Relaxed crystal structures

VPt4Ag3 (R-3m), relaxed in r2SCAN:
{"group": "R-3m", "cell": {"a": 5.579, "c": 28.108}, "sites": [["V", "6c", 0, 0, 0.3666], ["Pt", "18h", 0.4998, 0.5002, 0.3737], ["Pt", "6c", 0, 0, 0.123], ["Ag", "18h", 0.4998, 0.5002, 0.1243]]}

V5Pt46Au12 (C2/m), relaxed in LDA:
{"group": "C2/m", "cell": {"a": 14.297, "b": 8.282, "c": 17.642, "beta": 116.29}, "sites": [["V", "2a", 0, 0, 0], ["Pt", "4g", 0, 0.3278, 0], ["Pt", "4i", 0.33, 0, 0.9973], ["Pt", "8j", 0.3364, 0.3397, 0.0018], ["V", "4i", 0.8569, 0, 0.1428], ["Pt", "8j", 0.8548, 0.3272, 0.1387], ["Pt", "4i", 0.1858, 0, 0.1387], ["Pt", "8j", 0.1926, 0.3393, 0.1433], ["Pt", "4i", 0.5252, 0, 0.141], ["Pt", "8j", 0.5187, 0.3396, 0.1368], ["V", "4i", 0.7051, 0, 0.2796], ["Pt", "8j", 0.7108, 0.328, 0.2816], ["Pt", "4i", 0.0421, 0, 0.2773], ["Pt", "8j", 0.048, 0.337, 0.2802], ["Pt", "4i", 0.3774, 0, 0.2787], ["Pt", "8j", 0.3754, 0.3382, 0.2777], ["Pt", "4i", 0.2369, 0, 0.4274], ["Pt", "8j", 0.2359, 0.3363, 0.4236], ["Au", "4i", 0.5701, 0, 0.4264], ["Au", "8j", 0.5711, 0.3333, 0.4254], ["Au", "4i", 0.9014, 0, 0.4237], ["Au", "8j", 0.9023, 0.3331, 0.4252]]}
